Relaxed surfaces of Co2UGe2 (I4/mmm)

Miller indices refer to the conventional cell with roughly a = 4.0 Å, c = 9.9 Å. A slab's termination, or an adsorbate's site, needn't be the most stable one. Unless it was free, the lattice is the bulk crystal's, which may come from another functional.

A (103) slab (6 Co, 6 Ge and 3 U atoms, net moment 3.2 μB), relaxed in RPBE:
15
Lattice="4.1293 0 0 -2.0646 7.8419 0 0 0 21.7512" pbc="T T F"
Ge 0 6.688 7.81
Ge 0 2.295 8.354
U 2.065 4.653 8.609
Co 2.065 1.147 8.69
Co 2.065 7.458 8.885
Co 0 6.028 10.172
Ge 0 3.659 10.607
U 2.065 1.319 10.876
Ge 2.065 6.82 11.144
Co 2.065 4.452 11.579
Co 0 3.022 12.866
Co 2.065 1.491 13.061
U 0 5.827 13.142
Ge 0 0.343 13.397
Ge 2.065 3.792 13.941

A (103) slab with N added as an adsorbate (12 Co, 12 Ge, 1 N and 6 U atoms, net moment 5.9 μB), relaxed in RPBE with the first 16 atoms held:
31
Lattice="2.0646 7.8419 0 -8.2586 0 0 0 0 21.7512" pbc="T T F"
Ge -4.129 6.688 6.56
Ge 0 6.688 6.56
Ge -4.129 2.295 7.104
Ge 0 2.295 7.104
Co -6.194 1.147 7.44
Co -2.065 1.147 7.44
U -6.194 4.653 7.359
U -2.065 4.653 7.359
Co -6.194 7.458 7.635
Co -2.065 7.458 7.635
Co -4.129 6.028 8.922
Co 0 6.028 8.922
Ge -4.129 3.659 9.357
Ge 0 3.659 9.357
U -6.194 1.319 9.626
U -2.065 1.319 9.626
Ge -6.197 6.832 9.852
Ge -2.062 6.774 9.943
Co -2.062 4.409 10.295
Co -6.199 4.461 10.302
Co -4.123 3.033 11.606
Co -0.008 3.118 11.639
Co -6.139 1.426 11.812
Co -2.103 1.604 11.815
Ge -0.026 0.615 12.069
U -4.34 5.966 12.075
U 0.206 5.963 12.067
Ge -4.082 0.325 12.165
Ge -6.177 3.663 12.628
Ge -2.081 3.96 12.657
N -6.206 6.63 12.955

A (103) slab (12 Co, 12 Ge and 6 U atoms, net moment 6.4 μB), relaxed in RPBE with the first 16 atoms held:
30
Lattice="2.0646 7.8419 0 -8.2586 0 0 0 0 21.7512" pbc="T T F"
Ge -4.129 6.688 6.56
Ge 0 6.688 6.56
Ge -4.129 2.295 7.104
Ge 0 2.295 7.104
Co -6.194 1.147 7.44
Co -2.065 1.147 7.44
U -6.194 4.653 7.359
U -2.065 4.653 7.359
Co -6.194 7.458 7.635
Co -2.065 7.458 7.635
Co -4.129 6.028 8.922
Co 0 6.028 8.922
Ge -4.129 3.659 9.357
Ge 0 3.659 9.357
U -6.194 1.319 9.626
U -2.065 1.319 9.626
Ge -6.194 6.82 9.894
Ge -2.065 6.82 9.895
Co -6.194 4.452 10.327
Co -2.065 4.45 10.331
Co -4.129 3.028 11.618
Co 0 3.03 11.62
Co -6.193 1.496 11.809
Co -2.066 1.496 11.81
U -4.129 5.829 11.894
U -0.001 5.831 11.893
Ge -4.129 0.344 12.148
Ge 0 0.347 12.146
Ge -6.195 3.799 12.69
Ge -2.064 3.796 12.695
